Relaxed structures from a DFT study of these cases:
- the reaction C5H7O2* + H2 → Hacac + H* at a full inhibitor layer of acetylacetone (enol) (bound by Hacac + NH2* → C5H7O2* + NH3; 3.4 per nm²) on amorphous Si3N4 with 4.3 NH2 and 4.3 NH per nm²
- H2 adsorbed on a full inhibitor layer of acetylacetone (enol) (bound by Hacac + NH2* → C5H7O2* + NH3; 3.4 per nm²) on amorphous Si3N4 with 4.3 NH2 and 4.3 NH per nm²

They can include metastable forms and reference structures, such as a clean host or a free molecule. Learned potentials proposed many of the starting structures, and made any amorphous part.

A slab (C20H48N42O8Si31), relaxed in r2SCAN+rVV10 with the first 39 atoms held:
149
Lattice="10.7284 0 0 0.5929 10.8538 0 0 0 27.5" pbc="T T F"
H 2.188 4.547 6
H 5.754 2.33 6.18
H 10.494 4.261 6.169
H 3.997 7.335 6.398
H 6.981 8.052 6.417
H 3.483 2.948 6.589
H 6.258 10.457 6.727
H 5.228 4.859 6.786
Si 1.007 4.577 6.898
H 1.956 8.568 7.009
H 10.335 1.802 7.178
N 3.734 6.919 7.282
Si 5.192 1.868 7.478
N 3.711 2.662 7.536
N 8.811 6.255 7.483
H 2.967 10.382 7.474
N 5.474 0.144 7.553
H 8.732 0.884 7.605
H 11.187 8.916 7.608
N 0.959 6.191 7.706
Si 7.428 7.49 7.714
N 8.138 0.096 7.828
Si 4.791 5.75 7.882
Si 2.231 7.385 7.867
N 10.335 8.554 8.019
N 1.193 3.546 8.275
Si 10.277 6.88 8.401
N 3.258 10.443 8.433
Si 10.619 2.415 8.501
N 6.178 6.616 8.522
Si 6.697 0.455 8.707
N 6.376 2.136 8.839
Si 2.889 3.427 8.774
Si 9.291 9.658 8.783
Si 8.696 4.95 8.914
N 7.897 8.588 8.904
N 9.094 3.269 8.985
N 3.942 4.813 9.137
N 2.371 7.853 9.543
N 0.546 1.133 9.55
Si 2.266 0.798 9.612
Si 3.489 9.264 9.636
Si 7.496 3.025 9.838
N 9.793 5.967 9.787
N 7.275 4.738 9.897
N 3.07 2.274 10.004
N 4.988 8.639 10.018
Si 6.647 8.919 10.043
Si 6.426 6.2 10.215
N 7.116 10.531 10.348
N 9.661 10.514 10.313
Si 3.929 5.1 10.824
N 3.434 10.571 10.802
Si 10.546 0.252 10.89
Si 1.964 7.078 11.11
N 7.052 7.584 11.088
N 5.014 6.293 11.244
N 2.311 5.344 11.322
N 7.776 2.434 11.448
Si 10.024 5.755 11.451
Si 8.444 10.346 11.512
Si 3.667 2.454 11.618
N 4.655 3.796 11.6
Si 4.705 7.956 11.633
N 0.982 9.678 11.628
N 11.105 7.056 11.744
N 10.51 4.109 11.78
N 3.04 7.991 12.145
N 4.757 1.272 12.196
N 10.509 1.357 12.246
Si 9.435 2.757 12.281
Si 1.414 4.228 12.336
Si 4.399 10.703 12.254
Si 10.653 8.571 12.434
N 8.97 8.863 12.367
Si 6.456 1.722 12.526
H 5.092 4.065 12.471
N 8.726 6.033 12.537
Si 7.93 7.519 12.52
N 2.226 2.711 12.594
N 5.298 9.282 12.597
N 7.43 0.394 12.916
Si 2.159 9.353 12.871
Si 1.282 1.371 13.203
H 8.529 5.294 13.206
N 2.959 10.835 13.304
H 5.317 9.085 13.601
O 6.227 2.859 13.731
H 7.751 10.658 13.694
H 3.643 6.011 13.767
N 9.05 3.188 13.876
O 1.165 4.858 13.886
O 6.989 7.592 13.91
N 0.876 8.786 13.885
H 3.748 4.286 14.192
H 9.747 3.699 14.415
H 8.657 2.471 14.469
H 6.238 5.218 14.455
C 3.438 5.273 14.547
H 0.994 8.107 14.626
O 0.772 1.617 14.763
H 9.493 0.121 14.875
C 1.989 5.225 14.861
O 5.614 0.274 15.008
C 6.361 3.161 15.014
O 4.401 8.151 15.035
H 9.296 8.567 14.979
H 9.281 6.808 15.062
H 3.43 1.736 15.173
C 7.364 7.73 15.188
C 6.63 4.604 15.266
H 7.711 4.76 15.324
H 4.016 5.532 15.427
C 8.821 7.713 15.467
C 9.308 0.187 15.949
C 1.475 1.251 15.863
C 5.856 0.909 16.036
C 2.781 1.939 16.029
O 10.006 4.793 16.04
C 6.254 2.294 16.06
H 2.614 3.018 16.076
C 1.531 5.53 16.108
C 5.016 7.998 16.089
H 9.179 1.245 16.188
H 6.2 4.928 16.212
C 6.454 7.867 16.191
H 8.999 10.487 16.201
H 9.033 7.783 16.53
C 10.921 5.366 16.633
C 1.008 0.341 16.743
C 11.061 10.476 16.725
H 2.275 5.904 16.799
H 3.283 1.619 16.94
H 6.4 2.742 17.035
H 6.871 7.884 17.19
H 3.232 8.272 17.255
C 5.687 0.24 17.382
C 4.252 7.915 17.393
O 10.926 9.458 17.402
H 5.362 10.509 17.367
H 7.107 10.398 17.539
H 1.665 0.07 17.561
H 4.224 6.869 17.721
C 10.698 5.94 18.011
H 10.906 7.015 18.008
H 5.668 0.948 18.21
H 4.747 8.47 18.192
H 9.673 5.759 18.327
H 0.658 5.483 18.727

A slab (C20H50N42O8Si31), relaxed in r2SCAN+rVV10 with the first 39 atoms held:
151
Lattice="10.7284 0 0 0.5929 10.8538 0 0 0 27.5" pbc="T T F"
H 2.188 4.547 6
H 5.754 2.33 6.18
H 10.494 4.261 6.169
H 3.997 7.335 6.398
H 6.981 8.052 6.417
H 3.483 2.948 6.589
H 6.258 10.457 6.727
H 5.228 4.859 6.786
Si 1.007 4.577 6.898
H 1.956 8.568 7.009
H 10.335 1.802 7.178
N 3.734 6.919 7.282
Si 5.192 1.868 7.478
N 3.711 2.662 7.536
N 8.811 6.255 7.483
H 2.967 10.382 7.474
N 5.474 0.144 7.553
H 8.732 0.884 7.605
H 11.187 8.916 7.608
N 0.959 6.191 7.706
Si 7.428 7.49 7.714
N 8.138 0.096 7.828
Si 4.791 5.75 7.882
Si 2.231 7.385 7.867
N 10.335 8.554 8.019
N 1.193 3.546 8.275
Si 10.277 6.88 8.401
N 3.258 10.443 8.433
Si 10.619 2.415 8.501
N 6.178 6.616 8.522
Si 6.697 0.455 8.707
N 6.376 2.136 8.839
Si 2.889 3.427 8.774
Si 9.291 9.658 8.783
Si 8.696 4.95 8.914
N 7.897 8.588 8.904
N 9.094 3.269 8.985
N 3.942 4.813 9.137
N 2.371 7.853 9.543
N 0.546 1.133 9.55
Si 2.266 0.798 9.612
Si 3.489 9.264 9.636
Si 7.496 3.026 9.838
N 9.793 5.967 9.787
N 7.275 4.738 9.897
N 3.071 2.274 10.004
N 4.988 8.639 10.018
Si 6.647 8.92 10.044
Si 6.426 6.2 10.215
N 7.116 10.531 10.348
N 9.661 10.514 10.313
Si 3.929 5.1 10.824
N 3.434 10.571 10.802
Si 10.546 0.253 10.89
Si 1.964 7.078 11.11
N 7.052 7.584 11.089
N 5.014 6.293 11.244
N 2.312 5.344 11.322
N 7.776 2.435 11.449
Si 10.023 5.755 11.451
Si 8.444 10.347 11.512
Si 3.667 2.454 11.618
N 4.656 3.796 11.599
Si 4.705 7.956 11.633
N 0.982 9.678 11.628
N 11.105 7.056 11.743
N 10.51 4.109 11.78
N 3.04 7.991 12.144
N 4.758 1.272 12.197
N 10.509 1.357 12.246
Si 9.435 2.758 12.281
Si 1.414 4.228 12.335
Si 4.398 10.703 12.254
Si 10.653 8.57 12.435
N 8.969 8.863 12.368
Si 6.456 1.723 12.528
H 5.09 4.066 12.472
N 8.726 6.033 12.538
Si 7.929 7.519 12.522
N 2.227 2.711 12.593
N 5.298 9.282 12.597
N 7.43 0.395 12.916
Si 2.159 9.352 12.871
Si 1.282 1.372 13.203
H 8.529 5.294 13.206
N 2.959 10.835 13.304
H 5.318 9.085 13.601
O 6.226 2.859 13.732
H 7.752 10.659 13.695
H 3.648 5.996 13.752
N 9.052 3.191 13.877
O 1.167 4.859 13.885
O 6.985 7.591 13.909
N 0.877 8.784 13.885
H 3.752 4.275 14.197
H 9.752 3.7 14.413
H 8.66 2.473 14.471
H 6.248 5.216 14.46
C 3.443 5.268 14.541
H 0.997 8.103 14.623
O 0.772 1.619 14.763
H 9.509 0.079 14.857
C 1.994 5.226 14.857
O 5.613 0.272 15.008
C 6.366 3.158 15.016
O 4.391 8.148 15.029
H 9.292 8.555 14.978
H 9.269 6.797 15.076
H 3.428 1.742 15.175
C 7.356 7.727 15.189
C 6.635 4.601 15.272
H 7.716 4.758 15.336
H 4.023 5.536 15.417
C 8.812 7.707 15.472
C 9.314 0.168 15.927
C 1.474 1.256 15.865
C 5.862 0.905 16.037
C 2.78 1.944 16.032
O 10.017 4.797 16.049
H 9.179 1.23 16.144
C 6.262 2.289 16.061
H 2.613 3.023 16.082
C 1.541 5.538 16.104
C 5.005 7.997 16.085
H 6.2 4.924 16.216
C 6.442 7.864 16.189
H 9.005 10.47 16.184
H 9.022 7.784 16.535
C 10.933 5.379 16.634
C 1.005 0.347 16.745
C 11.061 10.478 16.725
H 2.286 5.914 16.791
H 3.282 1.622 16.941
H 6.417 2.734 17.035
H 6.854 7.878 17.189
H 3.22 8.278 17.25
C 5.705 0.235 17.383
C 4.24 7.921 17.389
O 10.926 9.468 17.415
H 5.399 10.476 17.365
H 7.147 10.42 17.548
H 1.66 0.081 17.567
H 4.213 6.879 17.725
H 9.227 3.158 17.865
C 10.712 5.968 18.006
H 10.908 7.044 17.986
H 5.662 0.944 18.208
H 4.736 8.482 18.184
H 9.691 5.781 18.332
H 9.162 2.661 18.416
H 0.681 5.528 18.724

A slab (C20H48N42O8Si31), relaxed in r2SCAN+rVV10 with the first 39 atoms held:
149
Lattice="10.7284 0 0 0.5929 10.8538 0 0 0 27.5" pbc="T T F"
H 2.188 4.547 6
H 5.754 2.33 6.18
H 10.494 4.261 6.169
H 3.997 7.335 6.398
H 6.981 8.052 6.417
H 3.483 2.948 6.589
H 6.258 10.457 6.727
H 5.228 4.859 6.786
Si 1.007 4.577 6.898
H 1.956 8.568 7.009
H 10.335 1.802 7.178
N 3.734 6.919 7.282
Si 5.192 1.868 7.478
N 3.711 2.662 7.536
N 8.811 6.255 7.483
H 2.967 10.382 7.474
N 5.474 0.144 7.553
H 8.732 0.884 7.605
H 11.187 8.916 7.608
N 0.959 6.191 7.706
Si 7.428 7.49 7.714
N 8.138 0.096 7.828
Si 4.791 5.75 7.882
Si 2.231 7.385 7.867
N 10.335 8.554 8.019
N 1.193 3.546 8.275
Si 10.277 6.88 8.401
N 3.258 10.443 8.433
Si 10.619 2.415 8.501
N 6.178 6.616 8.522
Si 6.697 0.455 8.707
N 6.376 2.136 8.839
Si 2.889 3.427 8.774
Si 9.291 9.658 8.783
Si 8.696 4.95 8.914
N 7.897 8.588 8.904
N 9.094 3.269 8.985
N 3.942 4.813 9.137
N 2.371 7.853 9.543
Si 2.266 0.798 9.612
N 0.545 1.133 9.551
Si 3.489 9.264 9.635
Si 7.496 3.026 9.838
N 9.794 5.967 9.787
N 7.275 4.738 9.897
N 3.071 2.273 10.004
N 4.987 8.638 10.017
Si 6.646 8.92 10.043
Si 6.426 6.2 10.215
N 7.116 10.531 10.348
N 9.661 10.513 10.314
Si 3.929 5.1 10.824
N 3.433 10.571 10.801
Si 10.546 0.252 10.892
Si 1.964 7.078 11.11
N 7.052 7.584 11.088
N 5.014 6.293 11.244
N 2.312 5.344 11.322
N 7.776 2.434 11.449
Si 10.023 5.754 11.451
Si 8.444 10.345 11.513
Si 3.667 2.453 11.618
N 4.656 3.796 11.599
Si 4.705 7.956 11.632
N 0.982 9.677 11.629
N 11.105 7.056 11.744
N 10.509 4.108 11.781
N 3.04 7.991 12.144
N 4.757 1.271 12.196
N 10.51 1.357 12.248
Si 9.436 2.757 12.283
Si 1.414 4.229 12.337
Si 4.398 10.702 12.252
Si 10.653 8.57 12.437
N 8.969 8.862 12.369
Si 6.456 1.721 12.525
H 5.09 4.066 12.471
N 8.725 6.033 12.537
Si 7.929 7.518 12.521
N 2.227 2.711 12.592
N 5.3 9.283 12.594
N 7.429 0.393 12.916
Si 2.159 9.352 12.873
Si 1.284 1.372 13.204
H 8.528 5.293 13.205
N 2.96 10.834 13.303
H 5.32 9.086 13.598
O 6.22 2.849 13.735
H 7.748 10.658 13.695
H 3.635 6.02 13.755
N 9.049 3.186 13.879
O 1.166 4.859 13.886
O 6.983 7.589 13.907
N 0.876 8.785 13.886
H 3.756 4.297 14.187
H 9.746 3.698 14.418
H 8.657 2.467 14.471
H 6.218 5.207 14.461
C 3.439 5.284 14.539
H 0.994 8.108 14.629
O 0.784 1.62 14.767
H 9.5 0.098 14.891
C 1.991 5.229 14.859
O 5.635 0.249 15.036
C 6.361 3.151 15.017
O 4.392 8.161 15.02
H 9.277 8.56 15
H 9.276 6.8 15.064
H 3.458 1.722 15.161
C 7.35 7.709 15.189
C 6.62 4.595 15.268
H 7.7 4.761 15.319
H 4.018 5.552 15.416
C 8.806 7.696 15.476
C 1.5 1.255 15.859
C 9.337 0.181 15.967
C 2.808 1.942 16.013
H 2.644 3.022 16.044
O 10.013 4.794 16.045
C 5.919 0.887 16.053
C 6.281 2.281 16.064
C 1.538 5.532 16.107
C 4.999 8.007 16.079
H 9.222 1.244 16.193
H 6.195 4.915 16.219
C 6.433 7.837 16.187
H 9.029 10.491 16.246
H 9.012 7.755 16.541
C 10.93 5.364 16.637
C 1.044 0.34 16.739
C 11.101 10.467 16.724
H 2.283 5.905 16.796
H 3.309 1.636 16.928
H 6.441 2.732 17.035
H 6.843 7.833 17.189
H 3.206 8.306 17.224
C 5.83 0.213 17.404
C 4.232 7.977 17.383
O 10.979 9.438 17.386
H 6.999 10.142 17.381
H 1.709 0.066 17.55
H 5.382 10.786 17.581
H 4.228 6.955 17.777
C 10.712 5.933 18.018
H 10.888 7.014 18.005
H 4.714 8.594 18.144
H 6.177 0.842 18.222
H 9.697 5.724 18.351
H 0.698 5.502 18.724

A slab (C15H42N42O6Si31), relaxed in r2SCAN+rVV10 with the first 39 atoms held:
136
Lattice="10.7284 0 0 0.5929 10.8538 0 0 0 27.5" pbc="T T F"
H 2.188 4.547 6
H 5.754 2.33 6.18
H 10.494 4.261 6.169
H 3.997 7.335 6.398
H 6.981 8.052 6.417
H 3.483 2.948 6.589
H 6.258 10.457 6.727
H 5.228 4.859 6.786
Si 1.007 4.577 6.898
H 1.956 8.568 7.009
H 10.335 1.802 7.178
N 3.734 6.919 7.282
Si 5.192 1.868 7.478
N 3.711 2.662 7.536
N 8.811 6.255 7.483
H 2.967 10.382 7.474
N 5.474 0.144 7.553
H 8.732 0.884 7.605
H 11.187 8.916 7.608
N 0.959 6.191 7.706
Si 7.428 7.49 7.714
N 8.138 0.096 7.828
Si 4.791 5.75 7.882
Si 2.231 7.385 7.867
N 10.335 8.554 8.019
N 1.193 3.546 8.275
Si 10.277 6.88 8.401
N 3.258 10.443 8.433
Si 10.619 2.415 8.501
N 6.178 6.616 8.522
Si 6.697 0.455 8.707
N 6.376 2.136 8.839
Si 2.889 3.427 8.774
Si 9.291 9.658 8.783
Si 8.696 4.95 8.914
N 7.897 8.588 8.904
N 9.094 3.269 8.985
N 3.942 4.813 9.137
N 2.371 7.853 9.543
N 0.549 1.134 9.547
Si 2.268 0.798 9.615
Si 3.488 9.263 9.635
Si 7.494 3.027 9.839
N 9.785 5.972 9.791
N 7.271 4.736 9.887
N 3.07 2.275 10.008
N 4.987 8.642 10.028
Si 6.65 8.917 10.042
Si 6.431 6.198 10.215
N 7.112 10.531 10.347
N 9.655 10.527 10.305
Si 3.928 5.098 10.824
N 3.434 10.565 10.807
Si 10.54 0.259 10.882
Si 1.959 7.079 11.11
N 7.056 7.581 11.072
N 5.016 6.287 11.247
N 2.31 5.348 11.317
N 7.766 2.446 11.454
Si 10.005 5.764 11.457
Si 8.443 10.354 11.509
Si 3.661 2.455 11.625
N 4.647 3.799 11.616
Si 4.715 7.946 11.632
N 0.972 9.676 11.607
N 11.102 7.059 11.744
N 10.496 4.117 11.795
N 3.044 7.994 12.148
N 4.753 1.268 12.192
N 10.503 1.359 12.239
Si 9.425 2.762 12.296
Si 1.409 4.239 12.334
Si 4.394 10.705 12.263
Si 10.634 8.574 12.428
N 8.958 8.878 12.359
Si 6.454 1.73 12.531
H 5.072 4.07 12.493
N 8.694 6.032 12.534
Si 7.902 7.529 12.538
N 2.219 2.719 12.599
N 5.294 9.27 12.619
Si 2.14 9.362 12.847
N 7.435 0.405 12.911
Si 1.271 1.378 13.198
N 2.948 10.836 13.304
H 8.809 5.558 13.425
H 5.549 9.197 13.598
H 7.8 10.661 13.696
O 6.193 2.832 13.758
H 3.615 6.079 13.805
H 7.072 7.601 13.768
N 9.06 3.103 13.918
O 1.171 4.91 13.855
N 0.868 8.794 13.869
H 9.651 3.776 14.395
H 3.73 4.435 14.446
H 8.866 2.319 14.524
H 6.177 5.137 14.581
H 0.959 8.114 14.613
C 3.367 5.445 14.662
H 9.634 0.073 14.807
O 0.752 1.621 14.754
C 1.89 5.417 14.843
O 5.545 0.178 14.921
C 6.34 3.066 15.054
H 3.395 1.808 15.2
C 6.583 4.504 15.37
H 7.659 4.699 15.41
O 9.73 5.579 15.409
H 3.87 5.827 15.547
C 9.919 10.816 15.843
C 1.44 1.291 15.872
H 9.155 10.044 15.925
C 5.914 0.736 15.959
C 2.731 2.009 16.046
C 6.268 2.133 16.048
C 1.287 5.875 15.976
H 2.545 3.086 16.076
H 8.91 0.921 16.173
C 10.586 5.889 16.242
H 6.15 4.78 16.33
C 11.071 10.452 16.741
C 0.971 0.397 16.768
H 1.935 6.251 16.756
H 3.232 1.711 16.965
H 6.448 2.516 17.047
H 6.429 9.752 17.053
C 6.551 10.814 17.254
O 10.967 9.508 17.52
H 1.608 0.184 17.618
C 10.178 6.343 17.615
H 10.346 7.422 17.696
H 6.892 0.136 17.791
H 9.123 6.129 17.776
H 5.145 0.294 17.906
H 10.784 5.865 18.387
